Relaxed structures from a DFT study of Ge on Ga's site at the intrinsic stacking fault on (111) in GaSb (F-43m)

They can include metastable forms and reference structures, such as a clean host or a free molecule. Learned potentials proposed many of the starting structures, and made any amorphous part.

A guest at one site (Ga95GeSb96, charge +1), relaxed in r2SCAN:
192
Lattice="13.009 -7.5107 0 0 15.0215 0 0 0 28.3559" pbc="T T T"
Ga 10.857 -3.731 0.004
Ga 4.35 -0.025 0.004
Ga 2.153 3.78 0.004
Ga 10.812 3.758 0.004
Ga 8.66 7.486 0.004
Ga 2.197 11.268 0.004
Sb 6.504 -3.755 2.643
Sb 10.832 -3.748 2.649
Sb 4.347 0.004 2.649
Sb 8.672 0 2.642
Sb 10.838 3.744 2.65
Sb 2.177 3.763 2.649
Sb 6.504 3.756 2.643
Sb 0 7.511 2.643
Sb 4.336 7.511 2.642
Sb 8.662 7.515 2.649
Sb 2.17 11.255 2.65
Sb -0.001 0 2.662
Ga 8.668 -5.004 3.537
Ga 2.195 -1.267 3.523
Ga 6.513 -1.255 3.535
Ga 10.84 -1.242 3.535
Ga 0 2.535 3.523
Ga 4.342 2.507 3.537
Ga 8.665 2.499 3.535
Ga 10.814 6.243 3.523
Ga 2.169 6.268 3.535
Ga 6.497 6.255 3.535
Ga 0 10.009 3.537
Ga 4.344 10.01 3.535
Sb 8.671 -5.006 6.187
Sb 6.505 -1.251 6.185
Sb 10.84 -1.251 6.185
Sb 2.162 -1.248 6.178
Sb 0 2.496 6.178
Sb 4.338 2.505 6.187
Sb 8.673 2.503 6.185
Sb 2.169 6.259 6.185
Sb 6.504 6.26 6.185
Sb 10.847 6.263 6.178
Sb 0 10.013 6.187
Sb 4.336 10.014 6.185
Ga 10.839 -6.257 7.068
Ga 4.335 -2.502 7.062
Ga 8.673 -2.502 7.07
Ga 2.171 1.254 7.068
Ga 6.506 1.252 7.071
Ga 10.841 1.251 7.071
Ga 0 5.006 7.062
Ga 4.337 5.009 7.071
Ga 8.674 5.008 7.062
Ga 2.169 8.762 7.071
Ga 6.504 8.763 7.071
Ga 0 12.516 7.068
Sb 10.841 -6.259 9.718
Sb 4.333 -2.502 9.714
Sb 8.672 -2.503 9.72
Sb 2.167 1.252 9.719
Sb 6.504 1.252 9.72
Sb 10.84 1.252 9.72
Sb 0 5.004 9.714
Sb 4.336 5.008 9.72
Sb 8.675 5.009 9.714
Sb 2.168 8.763 9.72
Sb 6.504 8.763 9.72
Sb 0 12.519 9.719
Ga 6.503 -3.754 10.603
Ga 10.841 -3.755 10.605
Ga 0 0 10.606
Ga 4.336 0 10.606
Ga 8.673 0 10.607
Ga 2.168 3.756 10.605
Ga 6.507 3.757 10.603
Ga 10.841 3.756 10.605
Ga 0 7.509 10.603
Ga 4.336 7.511 10.607
Ga 8.673 7.511 10.605
Ga 2.168 11.267 10.605
Sb 6.502 -3.754 13.272
Sb 10.84 -3.755 13.274
Sb -0.001 0 13.275
Sb 4.335 0 13.274
Sb 8.672 0 13.274
Sb 2.167 3.756 13.274
Sb 6.505 3.756 13.272
Sb 10.84 3.756 13.274
Sb -0.001 7.51 13.272
Sb 4.335 7.511 13.275
Sb 8.672 7.51 13.274
Sb 2.168 11.267 13.274
Ga 10.839 -6.259 14.163
Ga 4.335 -2.504 14.165
Ga 8.67 -2.504 14.162
Ga 13.007 -2.504 14.165
Ga 2.167 1.252 14.163
Ga 6.503 1.252 14.162
Ga 10.84 1.251 14.162
Ga 4.335 5.006 14.162
Ga 8.671 5.007 14.165
Ga 13.007 5.007 14.163
Ga 2.166 8.762 14.163
Ga 6.503 8.763 14.162
Sb 10.841 -6.258 16.832
Sb 4.338 -2.503 16.835
Sb 8.673 -2.502 16.831
Sb 2.169 1.253 16.832
Sb 6.505 1.253 16.832
Sb 10.842 1.253 16.832
Sb 0.001 5.01 16.835
Sb 4.337 5.008 16.832
Sb 8.672 5.007 16.835
Sb 2.169 8.764 16.832
Sb 6.505 8.764 16.831
Sb 0.001 12.519 16.832
Ga 6.508 -3.755 17.719
Ga 10.841 -3.753 17.716
Ga 0.001 0.001 17.714
Ga 4.338 0.002 17.716
Ga 8.674 0.001 17.715
Ga 2.17 3.757 17.716
Ga 6.503 3.755 17.72
Ga 10.842 3.756 17.716
Ga 0.001 7.515 17.72
Ga 4.338 7.512 17.716
Ga 8.673 7.512 17.716
Ga 2.169 11.267 17.716
Sb 6.508 -3.757 20.376
Sb 10.84 -3.752 20.371
Sb 0 0.001 20.368
Sb 4.339 0 20.371
Sb 8.672 0.001 20.37
Sb 2.169 3.759 20.371
Sb 6.5 3.754 20.376
Sb 10.839 3.754 20.371
Sb 0 7.516 20.376
Sb 4.336 7.511 20.37
Sb 8.67 7.511 20.371
Sb 2.17 11.265 20.371
Ga 2.17 -1.252 21.241
Ga 0 2.506 21.241
Ga 10.84 6.259 21.241
Ga 8.678 -5.009 21.257
Ga 6.507 -1.252 21.251
Ga 10.841 -1.248 21.251
Ga 4.331 2.501 21.257
Ga 8.671 2.503 21.251
Ga 2.168 6.263 21.251
Ga 6.503 6.258 21.251
Ga 0 10.021 21.257
Ga 4.339 10.014 21.251
Sb 8.675 -5.008 23.92
Sb 2.178 -1.257 23.901
Sb 6.508 -1.253 23.909
Sb 10.84 -1.247 23.909
Sb 0 2.515 23.901
Sb 4.334 2.503 23.92
Sb 8.669 2.501 23.909
Sb 2.169 6.264 23.909
Sb 6.501 6.258 23.909
Sb 10.831 6.254 23.901
Sb 0 10.018 23.921
Sb 4.34 10.012 23.909
Ga 10.856 -6.267 24.769
Ga 4.345 -2.508 24.79
Ga 8.678 -2.502 24.795
Ga 2.153 1.244 24.769
Ga 6.504 1.248 24.796
Ga 10.838 1.256 24.796
Ga 0.001 5.018 24.79
Ga 4.332 5.009 24.796
Ga 8.665 5.003 24.79
Ga 2.172 8.767 24.796
Ga 6.506 8.759 24.796
Ga 0.001 12.536 24.769
Sb 10.824 -6.249 27.447
Sb 4.349 -2.511 27.446
Sb 2.185 1.262 27.447
Sb 0 5.022 27.446
Sb 8.66 5 27.446
Sb 0 12.498 27.447
Sb 8.678 -2.508 27.451
Sb 6.498 1.25 27.451
Sb 10.842 1.259 27.451
Sb 4.331 5.003 27.451
Sb 2.167 8.77 27.451
Sb 6.511 8.761 27.451
Ga 6.515 -3.76 28.348
Ge 0.001 0.001 28.342
Ga 8.673 0.001 28.347
Ga 6.495 3.75 28.349
Ga 0.001 7.523 28.348
Ga 4.337 7.511 28.347
